Relaxed structures: Co(0001) on ZrO2(001) (tetragonal zirconia structure)

The metal film is strained to fit the substrate, and the learned potential PET-MAD placed it. DFT then relaxed the substrate's upper half and the film's two nearest planes, with the rest of the film rigid.

The substrate's slab alone (40 O and 20 Zr atoms), relaxed in r2SCAN+rVV10:
60
Lattice="3.5935 3.5935 0 -7.187 10.7805 0 0 0 28.2842" pbc="T T F"
O -1.832 3.592 5.5
O 1.761 3.592 5.5
O -1.832 7.185 5.5
O -5.426 10.779 5.5
O -1.832 10.779 5.5
Zr -0.037 3.592 6.444
Zr 3.556 3.592 6.444
Zr -3.631 7.185 6.444
Zr -0.037 7.185 6.444
Zr -3.631 10.779 6.444
O -0.031 1.795 7.387
O -0.031 5.389 7.387
O -3.624 8.982 7.387
O -0.031 8.982 7.387
O -3.624 12.576 7.387
O -1.819 3.592 8.101
O 1.775 3.592 8.101
O -1.818 7.186 8.101
O -5.412 10.779 8.101
O -1.819 10.779 8.101
Zr -1.796 5.389 9.085
Zr 1.798 5.389 9.085
Zr -5.389 8.983 9.085
Zr -1.796 8.983 9.085
Zr -5.389 12.576 9.085
O 0 1.797 10.118
O -3.594 5.39 10.118
O 0 5.39 10.118
O -3.593 8.984 10.118
O -3.593 12.577 10.118
O -1.798 3.593 10.73
O 1.796 3.593 10.73
O -1.798 7.187 10.73
O -5.391 10.78 10.73
O -1.798 10.78 10.73
Zr -0.001 3.588 11.728
Zr -3.595 7.181 11.728
Zr -0.001 7.181 11.728
Zr -3.595 10.775 11.728
Zr -3.595 14.368 11.728
O -0.005 1.791 12.699
O -0.005 5.385 12.699
O -3.599 8.978 12.699
O -0.005 8.978 12.699
O -3.599 12.572 12.699
O -1.808 3.587 13.439
O 1.786 3.587 13.439
O -1.808 7.181 13.439
O -5.401 10.774 13.439
O -1.808 10.774 13.439
Zr 1.777 1.791 14.374
Zr -1.816 5.384 14.374
Zr 1.777 5.384 14.374
Zr -5.41 8.978 14.374
Zr -1.816 8.978 14.374
O -0.018 1.79 15.314
O -0.018 5.384 15.314
O -3.611 8.977 15.314
O -0.018 8.977 15.314
O -3.611 12.571 15.314

The strained film alone (48 Co atoms), relaxed in r2SCAN+rVV10:
48
Lattice="3.5935 3.5935 0 -7.187 10.7805 0 0 0 28.2842" pbc="T T F"
Co 0.565 1.722 17.56
Co 2.362 3.519 17.56
Co -0.034 4.117 17.56
Co -2.43 4.716 17.56
Co 1.763 5.914 17.56
Co -0.633 6.513 17.56
Co -3.029 7.112 17.56
Co -1.232 8.909 17.56
Co -3.627 9.508 17.56
Co -6.023 10.107 17.56
Co -1.831 11.304 17.56
Co -4.226 11.903 17.56
Co -0.805 1.295 19.473
Co 0.992 3.092 19.473
Co -1.404 3.691 19.473
Co 0.393 5.487 19.473
Co -2.003 6.086 19.473
Co -4.399 6.685 19.473
Co -0.206 7.883 19.473
Co -2.602 8.482 19.473
Co -4.998 9.081 19.473
Co -3.201 10.878 19.473
Co -5.596 11.477 19.473
Co -3.8 13.273 19.473
Co 0.561 1.721 21.504
Co 2.358 3.517 21.504
Co -0.038 4.116 21.504
Co -2.433 4.715 21.504
Co 1.759 5.913 21.504
Co -0.637 6.512 21.504
Co -3.032 7.111 21.504
Co -1.236 8.908 21.504
Co -3.631 9.507 21.504
Co -6.027 10.106 21.504
Co -1.835 11.303 21.504
Co -4.23 11.902 21.504
Co -0.836 1.321 23.507
Co 0.96 3.118 23.507
Co -1.435 3.717 23.507
Co 0.361 5.514 23.507
Co -2.034 6.113 23.507
Co -4.43 6.712 23.507
Co -0.238 7.91 23.507
Co -2.633 8.508 23.507
Co -5.029 9.107 23.507
Co -3.232 10.904 23.507
Co -5.628 11.503 23.507
Co -3.831 13.3 23.507
